Relaxed structures: P-3m1 PtSe2(0001) on Cmcm YGe(001)

12 cells of PtSe2(0001) on 6 of YGe(001), with [1-210] along [010]; the film is strained by −0.7% and −4.5% in the plane and +4.4% along its normal. The learned potential PET-MAD placed the film on the substrate, for up to three pairs of terminations. DFT then relaxed up to 6 Å on each side of the interface, with the rest of the substrate held and the rest of the film rigid, and the same atoms of each slab alone.

The strained slab of P-3m1 PtSe2(0001) alone (36 Pt and 72 Se atoms), relaxed in r2SCAN+rVV10:
108
Lattice="0 10.6851 0 -12.8291 0 0 0 0 26.88" pbc="T T F"
Se -9.636 1.744 6.54
Se -3.221 1.744 6.54
Se -6.429 3.525 6.54
Se -0.014 3.525 6.54
Se -9.636 5.306 6.54
Se -3.221 5.306 6.54
Se -6.429 7.086 6.54
Se -0.014 7.086 6.54
Se -9.636 8.867 6.54
Se -3.221 8.867 6.54
Se -6.428 10.648 6.54
Se -0.014 10.648 6.54
Pt -11.746 1.744 7.902
Pt -5.332 1.744 7.902
Pt -8.539 3.525 7.902
Pt -2.124 3.525 7.902
Pt -11.746 5.306 7.902
Pt -5.332 5.306 7.902
Pt -8.539 7.086 7.902
Pt -2.124 7.086 7.902
Pt -11.746 8.867 7.902
Pt -5.332 8.867 7.902
Pt -8.539 10.648 7.902
Pt -2.124 10.648 7.902
Se -7.441 1.744 9.245
Se -1.026 1.744 9.245
Se -10.648 3.525 9.245
Se -4.234 3.525 9.245
Se -7.441 5.306 9.245
Se -1.026 5.306 9.245
Se -10.648 7.087 9.245
Se -4.233 7.087 9.245
Se -7.441 8.867 9.245
Se -1.026 8.867 9.245
Se -10.648 10.648 9.245
Se -4.234 10.648 9.245
Se -9.496 1.747 12.076
Se -3.081 1.747 12.076
Se -12.703 3.528 12.076
Se -6.288 3.528 12.076
Se -9.496 5.309 12.076
Se -3.081 5.309 12.076
Se -12.703 7.09 12.076
Se -6.288 7.09 12.076
Se -9.496 8.871 12.076
Se -3.081 8.871 12.076
Se -12.703 10.652 12.076
Se -6.288 10.652 12.076
Pt -11.608 1.748 13.441
Pt -5.194 1.748 13.441
Pt -8.401 3.529 13.441
Pt -1.986 3.529 13.441
Pt -11.608 5.31 13.441
Pt -5.194 5.31 13.441
Pt -8.401 7.091 13.441
Pt -1.986 7.091 13.441
Pt -11.608 8.872 13.441
Pt -5.194 8.872 13.441
Pt -8.401 10.653 13.441
Pt -1.986 10.653 13.441
Se -7.306 1.749 14.805
Se -0.891 1.749 14.805
Se -10.513 3.53 14.805
Se -4.099 3.53 14.805
Se -7.306 5.31 14.805
Se -0.891 5.31 14.805
Se -10.513 7.091 14.805
Se -4.099 7.091 14.805
Se -7.306 8.872 14.805
Se -0.891 8.872 14.805
Se -10.513 10.653 14.805
Se -4.099 10.653 14.805
Se -9.361 1.743 17.591
Se -2.946 1.743 17.591
Se -12.568 3.524 17.591
Se -6.153 3.524 17.591
Se -9.361 5.305 17.591
Se -2.946 5.305 17.591
Se -12.568 7.086 17.591
Se -6.153 7.086 17.591
Se -9.361 8.867 17.591
Se -2.946 8.867 17.591
Se -12.568 10.647 17.591
Se -6.153 10.647 17.591
Pt -11.466 1.744 18.938
Pt -5.052 1.744 18.938
Pt -8.259 3.525 18.938
Pt -1.844 3.525 18.938
Pt -11.466 5.306 18.938
Pt -5.052 5.306 18.938
Pt -8.259 7.087 18.938
Pt -1.844 7.087 18.938
Pt -11.466 8.868 18.938
Pt -5.052 8.868 18.938
Pt -8.259 10.649 18.938
Pt -1.844 10.649 18.938
Se -7.162 1.744 20.308
Se -0.747 1.744 20.308
Se -10.369 3.525 20.308
Se -3.954 3.525 20.308
Se -7.162 5.306 20.308
Se -0.747 5.306 20.308
Se -10.369 7.087 20.308
Se -3.954 7.087 20.308
Se -7.162 8.867 20.308
Se -0.747 8.867 20.308
Se -10.369 10.648 20.308
Se -3.954 10.648 20.308
